Relaxed crystal structures

Sr2Mg3Hg5 (P4/mbm), relaxed in r2SCAN:
{"group": "P4/mbm", "cell": {"a": 11.478, "c": 3.789}, "sites": [["Sr", "4g", 0.1752, 0.6752, 0], ["Mg", "2a", 0, 0, 0], ["Hg", "2c", 0, 0.5, 0.5], ["Hg", "8j", 0.0608, 0.1901, 0.5], ["Mg", "4g", 0.3741, 0.8741, 0]]}

K2MgHg7 (P4/mbm), relaxed in r2SCAN:
{"group": "P4/mbm", "cell": {"a": 11.887, "c": 3.95}, "sites": [["K", "4g", 0.169, 0.669, 0], ["Mg", "2a", 0, 0, 0], ["Hg", "2c", 0, 0.5, 0.5], ["Hg", "8j", 0.0665, 0.1795, 0.5], ["Hg", "4g", 0.3652, 0.8652, 0]]}

Li2Ca2MgTl5 (P4/mbm), relaxed in r2SCAN:
{"group": "P4/mbm", "cell": {"a": 11.167, "c": 3.924}, "sites": [["Ca", "4g", 0.1769, 0.6769, 0], ["Mg", "2a", 0, 0, 0], ["Tl", "2c", 0, 0.5, 0.5], ["Tl", "8j", 0.0638, 0.2021, 0.5], ["Li", "4g", 0.3783, 0.8783, 0]]}

Li2Sr2MgTl5 (P4/mbm), relaxed in r2SCAN:
{"group": "P4/mbm", "cell": {"a": 11.346, "c": 4.047}, "sites": [["Sr", "4g", 0.1807, 0.6807, 0], ["Mg", "2a", 0, 0, 0], ["Tl", "2c", 0, 0.5, 0.5], ["Tl", "8j", 0.0574, 0.2012, 0.5], ["Li", "4g", 0.3819, 0.8819, 0]]}

Na2Li2MgTl5 (P4/mbm), relaxed in r2SCAN:
{"group": "P4/mbm", "cell": {"a": 11.694, "c": 3.622}, "sites": [["Na", "4g", 0.176, 0.676, 0], ["Mg", "2a", 0, 0, 0], ["Tl", "2c", 0, 0.5, 0.5], ["Tl", "8j", 0.0577, 0.2003, 0.5], ["Li", "4g", 0.3719, 0.8719, 0]]}
